Relaxed point defects in Cu2CdGeTeSe3 (Cm)

Each is one defect in a periodic cell, named by the atoms that it adds and removes. Nearby atoms may have rearranged, and its site needn't be the most stable one. Unless it was free, the lattice is the bulk crystal's, which may come from another functional.

Cu in place of one Te atom (Cd6Cu13Ge6Se18Te5, charge +1), relaxed in r2SCAN+rVV10:
48
Lattice="4.0732 -8.2592 -5.6146 4.2172 -8.2592 5.6212 -8.2904 -8.2592 -0.0066" pbc="T T T"
Se -2.152 -14.35 -4.35
Se 2.018 -10.113 -4.366
Cd 2.059 -12.377 -2.99
Ge -2.219 -12.414 -2.911
Ge 2.187 -8.249 -2.786
Cd -2.328 -16.495 -2.689
Se 0.025 -16.535 -1.374
Se -4.144 -12.455 -1.438
Se 4.236 -12.372 -1.413
Se 0.181 -8.285 -1.426
Te -0.138 -20.684 -1.304
Te 3.913 -16.5 -1.302
Te -0.182 -12.403 -1.304
Te -4.335 -8.29 -1.331
Te -0.154 -4.117 -1.319
Cu 3.849 -8.248 -1.069
Cu 0.033 -6.344 -0.08
Cu 0.009 -22.86 0.027
Cu 4.178 -18.698 -0.01
Cu 0.091 -18.493 -0.007
Cu 0.096 -14.584 -0.012
Cu 4.142 -14.31 0.02
Cu -4.2 -10.498 -0.012
Cu -0.011 -10.202 -0.041
Cu -4.14 -6.122 0.009
Cu -4.074 -14.28 0.087
Cu 4.203 -10.515 0.065
Cu 0.007 -1.981 0.062
Se -2.043 -18.325 1.114
Se -2.018 -14.615 1.148
Se 2.117 -18.751 1.233
Se 6.233 -14.66 1.236
Se 2.104 -14.281 1.249
Se 2.072 -10.445 1.16
Se -2.094 -10.137 1.161
Se -2.036 -6.351 1.173
Se 2.092 -6.061 1.159
Se -6.222 -10.428 1.29
Cd -2.044 -20.616 2.545
Cd -1.982 -12.342 2.638
Ge -2.174 -16.482 2.709
Cd 2.192 -16.514 2.711
Ge 2.028 -12.352 2.706
Ge -2.199 -8.244 2.671
Cd 2.12 -8.248 2.707
Ge 2.06 -4.123 2.696
Se -4.02 -16.555 4.249
Se 0.149 -12.402 4.231

Cu in place of one Te atom (Cd6Cu13Ge6Se18Te5, charge -1), relaxed in r2SCAN+rVV10:
48
Lattice="4.0732 -8.2592 -5.6146 4.2172 -8.2592 5.6212 -8.2904 -8.2592 -0.0066" pbc="T T T"
Se -2.191 -14.352 -4.265
Se 2.047 -10.133 -4.341
Cd 2.087 -12.391 -2.964
Ge -2.236 -12.355 -2.911
Ge 2.093 -8.256 -2.746
Cd -2.693 -16.158 -2.281
Se -0.03 -8.173 -1.575
Se 4.309 -12.488 -1.472
Se -0.008 -16.557 -1.436
Se -4.126 -12.456 -1.394
Te -0.131 -20.72 -1.322
Te 4.01 -16.622 -1.322
Te -0.181 -12.394 -1.312
Te -4.322 -8.33 -1.296
Te -0.271 -4.113 -1.333
Cu 3.525 -8.495 -0.884
Cu -0.026 -10.121 -0.186
Cu 0.133 -18.507 -0.078
Cu -3.956 -14.482 -0.124
Cu 0.047 -6.323 -0.079
Cu 4.209 -18.806 0.041
Cu 0.121 -14.623 -0.043
Cu 4.168 -14.417 -0.006
Cu 4.456 -10.688 0.035
Cu 0.006 -22.894 0.057
Cu -4.193 -10.515 0.072
Cu 0.056 -2.028 0.09
Cu -4.167 -6.256 0.189
Se 2.296 -9.895 0.581
Se 2.177 -5.994 1.071
Se 2.123 -18.711 1.225
Se -1.911 -18.406 1.199
Se -1.975 -14.631 1.17
Se 2.116 -14.15 1.179
Se -2.02 -10.191 1.19
Se -2.001 -6.4 1.227
Se 6.23 -14.67 1.266
Se -6.2 -10.292 1.392
Cd 2.035 -16.365 2.546
Ge -6.18 -12.341 2.598
Ge 1.819 -12.034 2.62
Cd 2.177 -8.202 2.596
Ge -2.155 -16.512 2.729
Cd -1.887 -12.373 2.74
Cd 6.175 -12.411 2.683
Ge -2.164 -8.299 2.714
Se -4.022 -16.585 4.258
Se 0.117 -12.587 4.42

Cu in place of one Te atom (Cd6Cu13Ge6Se18Te5, charge -3), relaxed in r2SCAN+rVV10:
48
Lattice="4.0732 -8.2592 -5.6146 4.2172 -8.2592 5.6212 -8.2904 -8.2592 -0.0066" pbc="T T T"
Se 2.013 -10.076 -4.352
Se -2.233 -14.47 -4.148
Cd 2.092 -12.313 -2.976
Ge -2.235 -12.41 -2.91
Ge 1.982 -8.165 -2.715
Cd -2.693 -16.33 -2.033
Se -0.212 -8.213 -1.583
Se 0.058 -16.591 -1.452
Se 4.327 -12.369 -1.503
Te -0.143 -20.737 -1.364
Te 4.073 -16.577 -1.343
Se -4.078 -12.489 -1.327
Te -0.18 -12.404 -1.309
Te -4.32 -8.319 -1.262
Te -0.297 -4.088 -1.326
Cu 3.374 -8.395 -0.876
Cu 4.646 -10.357 -0.245
Cu 0.016 -10.125 -0.163
Cu 0.106 -18.536 -0.076
Cu -3.859 -14.566 -0.109
Cu 0.11 -14.646 -0.072
Cu 4.18 -14.326 -0.074
Cu -0.041 -6.335 -0.124
Cu 4.219 -18.762 0.014
Cu 0.028 -22.872 0.064
Cu -4.181 -10.514 0.084
Cu 0.057 -1.993 0.089
Cu -4.245 -6.255 0.265
Se 2.355 -9.977 0.577
Se 2.182 -6.052 0.973
Se 2.12 -14.176 1.143
Se 2.111 -18.786 1.194
Se 6.195 -14.583 1.211
Se -1.997 -10.2 1.205
Se -1.876 -18.467 1.288
Se -1.911 -14.614 1.27
Se -2.036 -6.372 1.259
Se -6.196 -10.322 1.385
Cd 1.936 -16.412 2.463
Cd 2.21 -8.245 2.525
Ge 2.1 -4.14 2.537
Ge 1.778 -12.063 2.584
Ge -2.121 -16.53 2.749
Ge -2.103 -8.297 2.721
Cd 6.209 -12.453 2.767
Cd -1.846 -12.365 2.787
Se -4.024 -16.563 4.246
Se 0.127 -12.596 4.465

Cu in place of one Te atom (Cd6Cu13Ge6Se18Te5, charge -2, atomic moments summing to 0.8 μB), relaxed in r2SCAN+rVV10:
48
Lattice="4.0732 -8.2592 -5.6146 4.2172 -8.2592 5.6212 -8.2904 -8.2592 -0.0066" pbc="T T T"
Se 2.019 -10.136 -4.367
Se -2.193 -14.373 -4.241
Cd 2.081 -12.371 -2.979
Ge -2.233 -12.356 -2.917
Ge 2.066 -8.264 -2.732
Cd -2.701 -16.095 -2.151
Se -0.089 -8.194 -1.57
Se 0.012 -16.568 -1.461
Se 4.302 -12.47 -1.492
Se -4.1 -12.449 -1.365
Te -0.151 -20.726 -1.34
Te 4.036 -16.602 -1.342
Te -0.179 -12.402 -1.31
Te -4.323 -8.327 -1.279
Te -0.277 -4.111 -1.336
Cu 3.487 -8.471 -0.864
Cu -3.913 -14.525 -0.15
Cu -0.022 -10.132 -0.175
Cu 0.112 -18.511 -0.094
Cu 0.116 -14.639 -0.058
Cu 0.042 -6.33 -0.089
Cu 4.195 -18.783 0.011
Cu 4.177 -14.396 -0.021
Cu 4.482 -10.646 -0.012
Cu 0.011 -22.879 0.059
Cu -4.197 -10.508 0.094
Cu 0.056 -2.022 0.088
Cu -4.174 -6.252 0.209
Se 2.302 -9.919 0.588
Se 2.2 -6.005 1.027
Se 2.109 -18.722 1.203
Se -1.904 -18.436 1.23
Se -1.95 -14.611 1.219
Se 2.115 -14.165 1.161
Se -2.015 -10.202 1.205
Se -1.999 -6.394 1.232
Se 6.219 -14.653 1.255
Se -6.207 -10.29 1.4
Cd 2.008 -16.376 2.527
Ge -6.193 -12.354 2.564
Ge 1.804 -12.05 2.602
Cd 2.204 -8.202 2.569
Ge -2.139 -16.517 2.732
Cd 6.197 -12.438 2.715
Ge -2.136 -8.298 2.711
Cd -1.88 -12.371 2.771
Se -4.015 -16.576 4.26
Se 0.123 -12.588 4.43

Cu in place of one Ge atom (Cd6Cu13Ge5Se18Te6, charge -3), loosely relaxed in r2SCAN+rVV10:
48
Lattice="4.0732 -8.2592 -5.6146 4.2172 -8.2592 5.6212 -8.2904 -8.2592 -0.0066" pbc="T T T"
Se -2.116 -14.302 -4.422
Se 2.033 -10.185 -4.338
Cd 2.096 -12.506 -3.009
Ge -2.19 -12.386 -2.92
Ge 1.907 -8.248 -2.892
Cd -1.948 -16.492 -2.843
Se 0.117 -16.519 -1.351
Se -4.083 -12.453 -1.405
Se 4.217 -12.429 -1.355
Te -0.161 -20.659 -1.296
Te 3.871 -16.53 -1.335
Te -0.148 -12.398 -1.323
Te -4.316 -8.282 -1.296
Se 0.043 -8.278 -1.342
Te 3.972 -8.262 -1.314
Te -0.175 -4.139 -1.31
Cu 0.035 -22.85 -0.003
Cu 4.232 -18.652 -0.024
Cu 0.05 -18.46 -0.012
Cu 0.004 -14.585 -0.014
Cu 4.182 -14.431 0.009
Cu -4.109 -10.498 -0.014
Cu 4.166 -10.457 0
Cu -0.056 -10.247 0.049
Cu -0.028 -6.32 0.039
Cu -4.082 -6.076 0.01
Cu -4.138 -14.371 0.055
Cu 0.015 -1.983 0.051
Se 2.138 -18.744 1.182
Se -2.047 -18.399 1.202
Se 6.262 -14.591 1.237
Se 2.093 -14.255 1.197
Se -6.188 -10.47 1.224
Se 2.078 -10.443 1.201
Se -2.113 -10.122 1.205
Se -2.076 -6.383 1.223
Se 2.067 -6.036 1.239
Se -2.055 -14.582 1.251
Cd 2.154 -16.5 2.649
Cd -1.993 -12.256 2.598
Cd -2.007 -20.608 2.666
Ge -2.129 -16.502 2.712
Ge 1.991 -12.349 2.707
Cu -2.197 -8.263 2.681
Ge 2.005 -4.117 2.728
Cd 2.058 -8.248 2.811
Se 0.124 -12.382 4.231
Se -3.992 -16.56 4.251

Cu in place of one Ge atom (Cd6Cu13Ge5Se18Te6, charge -2, atomic moments summing to 0.8 μB), loosely relaxed in r2SCAN+rVV10:
48
Lattice="4.0732 -8.2592 -5.6146 4.2172 -8.2592 5.6212 -8.2904 -8.2592 -0.0066" pbc="T T T"
Se -2.12 -14.303 -4.412
Se 2.024 -10.158 -4.378
Cd 2.078 -12.474 -3.029
Ge -2.188 -12.389 -2.913
Ge 1.903 -8.243 -2.901
Cd -1.938 -16.482 -2.832
Se -4.076 -12.446 -1.399
Se 4.205 -12.417 -1.382
Te -0.171 -20.648 -1.284
Se 0.149 -16.521 -1.329
Te 3.859 -16.52 -1.339
Te -0.152 -12.424 -1.316
Te -4.328 -8.283 -1.289
Se 0.051 -8.291 -1.35
Te 3.971 -8.262 -1.323
Te -0.164 -4.13 -1.306
Cu 0.031 -22.849 -0.001
Cu 4.224 -18.646 -0.046
Cu 0.07 -18.457 0.016
Cu -0.007 -14.601 0.023
Cu -4.142 -14.374 0.045
Cu 4.164 -14.402 0
Cu -4.086 -10.499 0.001
Cu 4.172 -10.459 -0.006
Cu -0.035 -10.269 0.031
Cu -0.034 -6.328 0.018
Cu -4.089 -6.079 0.014
Cu 0.044 -1.97 0.061
Se 2.14 -18.746 1.208
Se -2.046 -18.393 1.2
Se 6.238 -14.597 1.207
Se 2.083 -14.255 1.219
Se -6.165 -10.463 1.24
Se 2.089 -10.453 1.196
Se -2.063 -10.141 1.221
Se -2.066 -6.379 1.224
Se 2.06 -6.033 1.225
Se -2.071 -14.592 1.26
Cd -1.999 -12.286 2.619
Cd -2.002 -20.608 2.657
Ge -2.153 -16.508 2.72
Cd 2.142 -16.5 2.669
Ge 2.004 -12.344 2.713
Cu -2.208 -8.264 2.665
Ge 2.008 -4.126 2.724
Cd 2.051 -8.251 2.767
Se -4.023 -16.556 4.247
Se 0.136 -12.39 4.233

Cd in place of one Se atom (Cd7Cu12Ge6Se17Te6, charge +2), loosely relaxed in r2SCAN+rVV10:
48
Lattice="4.0732 -8.2592 -5.6146 4.2172 -8.2592 5.6212 -8.2904 -8.2592 -0.0066" pbc="T T T"
Cd -2.163 -14.463 -4.883
Se 2 -10.105 -4.408
Ge -2.192 -12.425 -2.984
Cd -2.079 -16.674 -2.867
Cd 2.081 -12.294 -2.902
Ge 1.932 -8.224 -2.908
Se 0.065 -16.47 -1.398
Se 4.225 -12.375 -1.354
Se -4.028 -12.326 -1.423
Se 0.082 -8.273 -1.37
Te 3.956 -16.49 -1.274
Te -0.186 -12.32 -1.321
Te 3.967 -8.151 -1.303
Te -0.161 -4.145 -1.299
Te -0.132 -20.61 -1.248
Te -4.427 -8.29 -1.238
Cu -0.401 -22.919 -0.3
Cu -3.732 -6.093 -0.312
Cu 0.045 -14.485 -0.048
Cu 4.129 -14.312 0.032
Cu -4.108 -14.229 0.007
Cu 4.183 -10.387 -0.046
Cu 0.055 -10.19 0.05
Cu 0.031 -6.327 -0.014
Cu 4.105 -18.65 0.079
Cu 0.043 -18.393 0.053
Cu -4.106 -10.466 0.068
Cu 0.013 -2.033 0.088
Se -2.066 -18.325 1.19
Se -2.028 -14.534 1.172
Se 2.062 -14.252 1.234
Se -6.187 -10.549 1.217
Se 2.124 -10.46 1.193
Se -2.038 -10.102 1.203
Se 2.098 -6.025 1.205
Se 2.064 -18.669 1.289
Se 6.175 -14.535 1.277
Se -2.003 -6.293 1.263
Cd -1.97 -20.522 2.695
Ge -2.198 -16.422 2.659
Cd -1.998 -12.331 2.65
Ge 2.037 -12.339 2.703
Ge -2.128 -8.222 2.715
Cd 2.102 -8.233 2.671
Ge 2.009 -4.176 2.745
Cd 2.122 -16.418 2.762
Se 0.146 -12.298 4.235
Se 4.258 -8.381 4.251

Cd in place of one Se atom (Cd7Cu12Ge6Se17Te6, charge -2), loosely relaxed in r2SCAN+rVV10:
48
Lattice="4.0732 -8.2592 -5.6146 4.2172 -8.2592 5.6212 -8.2904 -8.2592 -0.0066" pbc="T T T"
Cd -2.108 -14.164 -4.947
Se 2.038 -10.112 -4.37
Cd -2.116 -16.241 -3.294
Ge -2.396 -12.243 -3.099
Cd 2.005 -12.339 -2.878
Ge 1.991 -8.208 -2.866
Se -0.024 -16.526 -1.514
Te -4.18 -16.467 -1.384
Se 4.22 -12.463 -1.384
Te -0.319 -12.348 -1.385
Te -4.284 -8.525 -1.351
Se 0.107 -8.206 -1.377
Te -0.39 -4.114 -1.389
Te 4.03 -16.646 -1.257
Se -4.103 -12.344 -1.318
Te -0.145 -20.629 -1.236
Cu -0.339 -22.949 -0.255
Cu 4.341 -10.427 -0.158
Cu -3.674 -6.458 -0.193
Cu 0.037 -14.582 -0.126
Cu 0.052 -18.374 0.03
Cu 4.178 -14.432 0.012
Cu -4.049 -14.339 0.002
Cu 0.076 -10.208 -0.036
Cu 0.116 -6.228 -0.036
Cu 0.056 -2.074 0.052
Cu -4.071 -10.562 0.243
Cu 4.084 -18.743 0.252
Se 2.251 -10.298 0.971
Se 2.059 -14.085 1.082
Se -2.029 -18.393 1.217
Se -1.981 -14.56 1.217
Se 2.164 -6.005 1.211
Se 6.205 -14.521 1.309
Se -6.202 -10.492 1.314
Se -1.96 -10.179 1.264
Se -1.887 -6.372 1.304
Se 2.022 -18.329 1.367
Ge 1.593 -12.082 2.621
Cd 2.112 -8.264 2.575
Ge -2.124 -16.481 2.702
Cd 2.184 -16.075 2.717
Ge 2.015 -4.151 2.736
Cd -1.888 -12.387 2.772
Ge -2.099 -8.282 2.78
Cd -2.076 -20.529 2.859
Se 4.254 -8.399 4.206
Se -0.263 -12.627 4.835

Cd in place of one Se atom (Cd7Cu12Ge6Se17Te6, charge -4), loosely relaxed in r2SCAN+rVV10:
48
Lattice="4.0732 -8.2592 -5.6146 4.2172 -8.2592 5.6212 -8.2904 -8.2592 -0.0066" pbc="T T T"
Se 1.963 -10.104 -4.359
Se -2.095 -15.074 -4.076
Ge -2.262 -12.615 -3.467
Cd 2.133 -12.433 -2.981
Ge 1.961 -8.216 -2.878
Cd -6.173 -12.417 -2.699
Cd -1.548 -17.021 -2.205
Te 4.354 -16.57 -1.568
Te -0.249 -12.315 -1.601
Se -3.921 -12.387 -1.44
Se 4.297 -12.383 -1.438
Se 0.042 -8.189 -1.419
Te 4.011 -8.285 -1.326
Te -4.184 -8.243 -1.323
Te -0.146 -20.726 -1.191
Te -0.187 -3.984 -1.233
Cd 0.62 -16.247 -0.716
Cu 4.306 -14.439 -0.226
Cu -0.445 -18.46 -0.147
Cu -4.059 -14.336 -0.115
Cu -0.037 -10.22 -0.129
Cu 0.098 -6.222 -0.076
Cu -4.069 -10.463 -0.026
Cu 4.063 -10.466 0.024
Cu 3.978 -18.446 0.117
Cu 0.148 -22.958 0.192
Cu -4.282 -6.186 0.223
Cu 0.082 -1.896 0.194
Cu -0.232 -13.946 0.269
Se 2.05 -14.423 0.676
Se 1.744 -18.262 0.973
Se 1.977 -10.583 1.149
Se -1.971 -6.364 1.113
Se 2.16 -6.057 1.133
Se -2 -10.189 1.233
Se 6.248 -14.557 1.258
Se -6.081 -10.476 1.338
Se -2.241 -18.464 1.373
Se -2.165 -14.499 1.389
Cd 2.466 -8.374 2.406
Cd 2.214 -16.269 2.528
Ge -2.012 -8.194 2.71
Ge 2.111 -4.214 2.672
Ge -2.053 -16.514 2.785
Ge 1.808 -12.585 2.8
Cd -1.855 -12.236 2.911
Se -3.943 -16.547 4.261
Se 0.021 -12.342 4.706

Cd in place of one Se atom (Cd7Cu12Ge6Se17Te6, charge +1, atomic moments summing to 0.7 μB), relaxed in r2SCAN+rVV10:
48
Lattice="4.0732 -8.2592 -5.6146 4.2172 -8.2592 5.6212 -8.2904 -8.2592 -0.0066" pbc="T T T"
Cd -2.183 -14.495 -4.841
Se 2.012 -10.102 -4.4
Ge -2.201 -12.374 -3.074
Cd -2.102 -16.566 -2.98
Cd 2.069 -12.286 -2.877
Ge 1.938 -8.219 -2.89
Se 0.03 -16.492 -1.409
Se -4.002 -12.322 -1.423
Se 0.088 -8.275 -1.351
Te 3.958 -16.475 -1.289
Se 4.234 -12.383 -1.347
Te -0.218 -12.341 -1.339
Te -4.406 -8.302 -1.257
Te 3.974 -8.173 -1.288
Te -0.168 -4.146 -1.301
Te -0.122 -20.63 -1.222
Cu -0.412 -22.946 -0.304
Cu -3.727 -6.108 -0.311
Cu 0.019 -14.517 -0.055
Cu 4.135 -18.643 0.045
Cu 4.129 -14.317 0.048
Cu -4.111 -14.237 0.001
Cu 4.203 -10.393 -0.036
Cu 0.025 -10.221 0.04
Cu 0.04 -6.322 0.001
Cu 0.049 -18.394 0.056
Cu -4.114 -10.471 0.079
Cu 0.032 -2.039 0.098
Se -2.053 -18.347 1.2
Se -2.038 -14.538 1.188
Se 2.043 -14.233 1.217
Se 2.12 -10.465 1.177
Se -2.05 -10.092 1.219
Se 2.111 -6.033 1.217
Se 2.093 -18.559 1.268
Se 6.175 -14.53 1.291
Se -6.182 -10.571 1.255
Se -2.001 -6.285 1.27
Cd -1.95 -20.525 2.733
Ge -2.185 -16.437 2.665
Cd -2.001 -12.327 2.654
Ge 2.031 -12.331 2.701
Cd 2.1 -8.256 2.653
Ge -2.15 -8.21 2.731
Cd 2.135 -16.375 2.766
Ge 2.023 -4.187 2.756
Se 0.14 -12.31 4.239
Se 4.253 -8.404 4.228

Cd in place of one Se atom (Cd7Cu12Ge6Se17Te6, charge -1, atomic moments summing to 0.7 μB), relaxed in r2SCAN+rVV10:
48
Lattice="4.0732 -8.2592 -5.6146 4.2172 -8.2592 5.6212 -8.2904 -8.2592 -0.0066" pbc="T T T"
Cd -2.08 -14.153 -4.968
Se 2.032 -10.112 -4.376
Cd -2.156 -16.258 -3.268
Ge -2.309 -12.28 -3.033
Cd 2.039 -12.336 -2.897
Ge 1.971 -8.215 -2.875
Se -0.03 -16.514 -1.521
Se 4.225 -12.462 -1.382
Se -4.088 -12.368 -1.362
Se 0.087 -8.202 -1.39
Te 4.077 -8.212 -1.361
Te -0.368 -4.113 -1.378
Te 4.015 -16.636 -1.262
Te -0.262 -12.347 -1.349
Te -4.348 -8.462 -1.271
Te -0.151 -20.623 -1.229
Cu -0.338 -22.945 -0.255
Cu -3.611 -6.376 -0.221
Cu 0.059 -14.579 -0.115
Cu 4.322 -10.433 -0.147
Cu 0.045 -18.363 0.016
Cu 4.177 -14.426 0.009
Cu -4.051 -14.329 0.001
Cu 0.083 -10.181 -0.043
Cu 0.119 -6.234 -0.037
Cu 0.055 -2.073 0.062
Cu 4.07 -18.714 0.248
Cu -4.068 -10.569 0.199
Se 2.24 -10.303 0.975
Se 2.073 -14.128 1.121
Se -2.031 -18.382 1.213
Se -1.979 -14.559 1.203
Se -1.96 -10.182 1.248
Se 2.162 -6.007 1.209
Se 6.201 -14.532 1.3
Se -6.184 -10.5 1.293
Se -1.868 -6.376 1.315
Se 1.997 -18.41 1.388
Ge 1.632 -12.106 2.638
Cd 2.107 -8.263 2.587
Ge -2.154 -16.471 2.69
Cd 2.128 -16.13 2.748
Ge 2.019 -4.156 2.734
Cd -2.085 -20.536 2.821
Cd -1.927 -12.386 2.752
Ge -2.107 -8.294 2.772
Se 4.248 -8.397 4.22
Se -0.251 -12.573 4.786

Cd in place of one Te atom (Cd7Cu12Ge6Se18Te5, charge +2), relaxed in r2SCAN+rVV10:
48
Lattice="4.0732 -8.2592 -5.6146 4.2172 -8.2592 5.6212 -8.2904 -8.2592 -0.0066" pbc="T T T"
Se -2.208 -14.274 -4.408
Se 1.952 -10.142 -4.385
Cd -1.951 -16.489 -3.025
Cd 1.997 -12.386 -2.976
Ge -2.244 -12.396 -2.884
Ge 2.036 -8.256 -2.856
Se -4.178 -12.444 -1.431
Se 4.176 -12.349 -1.407
Se 0.117 -8.277 -1.401
Te -0.188 -20.664 -1.277
Se 0.051 -16.545 -1.334
Te 3.892 -16.497 -1.266
Te -0.215 -12.394 -1.272
Te -4.369 -8.298 -1.285
Te -0.198 -4.15 -1.309
Cd -4.158 -16.495 -1.022
Cu -0.073 -22.852 0.024
Cu 4.113 -18.711 -0.011
Cu 0.042 -18.496 0.037
Cu 0.041 -14.58 0.003
Cu 4.082 -14.283 0.005
Cu -4.202 -10.511 0.016
Cu -0.023 -10.19 -0.012
Cu 0.015 -6.35 -0.034
Cu -4.155 -6.125 0.035
Cu -0.075 -2.009 0.044
Cu -4.103 -14.113 0.235
Cu 4.174 -10.661 0.231
Se -2.071 -18.315 1.171
Se -2.04 -14.6 1.201
Se 6.157 -14.642 1.22
Se -6.279 -10.486 1.229
Se 2.029 -10.461 1.224
Se -2.107 -10.134 1.187
Se -2.061 -6.358 1.199
Se 2.053 -6.053 1.226
Se 2.078 -18.738 1.259
Se 2.06 -14.289 1.254
Cd 6.199 -12.364 2.579
Cd 2.132 -16.506 2.734
Ge 1.976 -12.379 2.736
Cd -2.018 -12.321 2.679
Cd 2.087 -8.254 2.748
Ge -2.18 -8.246 2.694
Ge 2.012 -4.113 2.735
Ge -2.215 -16.469 2.765
Se -4.064 -16.557 4.287
Se 0.112 -12.419 4.263

Cd in place of one Te atom (Cd7Cu12Ge6Se18Te5, charge -2), loosely relaxed in r2SCAN+rVV10:
48
Lattice="4.0732 -8.2592 -5.6146 4.2172 -8.2592 5.6212 -8.2904 -8.2592 -0.0066" pbc="T T T"
Se 1.984 -10.091 -4.373
Se -2.216 -14.384 -4.28
Cd 2.024 -12.327 -3.009
Ge -2.236 -12.407 -2.905
Ge 1.949 -8.174 -2.773
Cd -2.324 -16.462 -2.512
Se -0.169 -8.22 -1.552
Se 4.233 -12.446 -1.499
Se 0.136 -16.591 -1.425
Se -4.114 -12.455 -1.37
Te -0.179 -20.709 -1.344
Te 4.055 -16.608 -1.337
Te -0.193 -12.4 -1.297
Te -4.333 -8.321 -1.26
Te -0.322 -4.081 -1.343
Cd 3.846 -8.325 -0.913
Cu 0.122 -18.533 -0.064
Cu 0.09 -14.625 -0.089
Cu 4.128 -14.381 -0.056
Cu 0.06 -10.13 -0.149
Cu -0.055 -6.316 -0.145
Cu -0.024 -22.862 0.043
Cu 4.19 -18.782 0.003
Cu 4.532 -10.727 0.063
Cu -4.148 -10.509 0.067
Cu 0.003 -1.982 0.057
Cu -3.978 -14.188 0.238
Cu -4.188 -6.236 0.207
Se 2.362 -9.97 0.682
Se 2.08 -5.988 1.069
Se 2.114 -18.782 1.214
Se 6.161 -14.591 1.194
Se 2.087 -14.221 1.16
Se -1.983 -10.202 1.19
Se -2.028 -6.374 1.245
Se -1.862 -18.466 1.293
Se -1.926 -14.615 1.264
Se -6.209 -10.364 1.292
Cd 1.964 -16.442 2.507
Ge 1.765 -12.097 2.56
Cd 2.201 -8.19 2.587
Ge 2.043 -4.094 2.617
Cd 6.164 -12.461 2.744
Ge -2.07 -8.301 2.695
Ge -2.142 -16.532 2.759
Cd -1.894 -12.354 2.783
Se -4.029 -16.549 4.26
Se 0.104 -12.582 4.425

Cd in place of one Te atom (Cd7Cu12Ge6Se18Te5, charge -4), loosely relaxed in r2SCAN+rVV10:
48
Lattice="4.0732 -8.2592 -5.6146 4.2172 -8.2592 5.6212 -8.2904 -8.2592 -0.0066" pbc="T T T"
Se 1.917 -10.154 -4.394
Se -2.289 -14.364 -4.222
Ge -2.271 -12.331 -2.909
Cd 2.1 -12.326 -2.892
Ge 1.864 -8.278 -2.8
Cd 1.97 -4.237 -2.784
Cd -2.457 -16.249 -2.245
Se -0.277 -8.3 -1.612
Te -0.323 -20.68 -1.4
Se 0.128 -16.539 -1.364
Se 4.242 -12.371 -1.403
Te 4.085 -16.576 -1.336
Se -4.083 -12.393 -1.275
Te -0.213 -12.419 -1.305
Te -4.337 -8.291 -1.234
Te -0.305 -4.081 -1.229
Cd 3.59 -8.433 -0.862
Cu -0.015 -6.409 -0.194
Cu 0.033 -18.548 -0.1
Cu -3.666 -14.445 -0.147
Cu -0.066 -10.157 -0.131
Cu -0.041 -22.821 -0.02
Cu 4.114 -18.758 -0.014
Cu 0.137 -14.602 0.027
Cu 4.185 -14.354 -0.044
Cu 0.01 -1.921 0.128
Cu 4.502 -10.686 0.181
Cu -4.248 -10.437 0.184
Cu -4.223 -6.277 0.338
Se 2.31 -6.407 0.609
Se 2.258 -10.199 0.705
Se 2.048 -18.707 1.201
Se 6.181 -14.615 1.25
Se 2.144 -14.106 1.204
Se -2.038 -10.225 1.288
Se -1.995 -6.374 1.264
Se -1.875 -18.477 1.369
Se -1.869 -14.581 1.358
Se -6.273 -9.962 1.441
Ge 1.892 -4.074 2.304
Cd 2.147 -8.228 2.449
Cd 1.851 -16.349 2.451
Ge 1.724 -12.049 2.715
Ge -2.083 -8.281 2.738
Ge -2.166 -16.516 2.804
Cd -1.977 -12.361 2.953
Se 4.177 -8.279 4.226
Se 0.055 -12.634 4.548

Cd in place of one Te atom (Cd7Cu12Ge6Se18Te5, charge +1, atomic moments summing to 0.7 μB), relaxed in r2SCAN+rVV10:
48
Lattice="4.0732 -8.2592 -5.6146 4.2172 -8.2592 5.6212 -8.2904 -8.2592 -0.0066" pbc="T T T"
Se -2.204 -14.289 -4.397
Se 1.931 -10.129 -4.396
Cd 1.983 -12.355 -2.993
Cd -2.011 -16.491 -2.923
Ge -2.243 -12.398 -2.89
Ge 2.039 -8.252 -2.811
Se -4.16 -12.452 -1.407
Se 4.168 -12.354 -1.433
Se 0.054 -8.278 -1.401
Te -0.2 -20.671 -1.282
Se 0.088 -16.552 -1.34
Te 3.921 -16.483 -1.288
Te -0.22 -12.405 -1.274
Te -4.363 -8.285 -1.278
Te -0.203 -4.134 -1.305
Cd -4.113 -16.506 -1.035
Cu -0.007 -6.34 -0.051
Cu -0.069 -22.856 0.034
Cu 4.11 -18.69 -0.026
Cu 0.026 -18.506 0.028
Cu 0.036 -14.589 -0.004
Cu 4.094 -14.274 0.004
Cu -4.207 -10.5 0.013
Cu -0.035 -10.199 -0.018
Cu -4.16 -6.107 0.04
Cu -0.077 -1.995 0.049
Cu 4.19 -10.679 0.217
Cu -4.084 -14.128 0.256
Se 2.069 -18.748 1.243
Se -2.063 -18.36 1.209
Se -2.021 -14.599 1.239
Se 6.148 -14.636 1.22
Se 2.059 -14.281 1.241
Se -6.276 -10.468 1.232
Se 2.036 -10.465 1.197
Se -2.111 -10.137 1.194
Se -2.068 -6.346 1.206
Se 2.046 -6.047 1.196
Cd 6.215 -12.4 2.605
Cd 2.118 -16.507 2.714
Ge 1.983 -12.377 2.725
Cd -2.02 -12.32 2.691
Cd 2.108 -8.252 2.713
Ge -2.162 -8.241 2.693
Ge 2.009 -4.11 2.715
Ge -2.202 -16.488 2.769
Se -4.063 -16.553 4.281
Se 0.118 -12.406 4.253
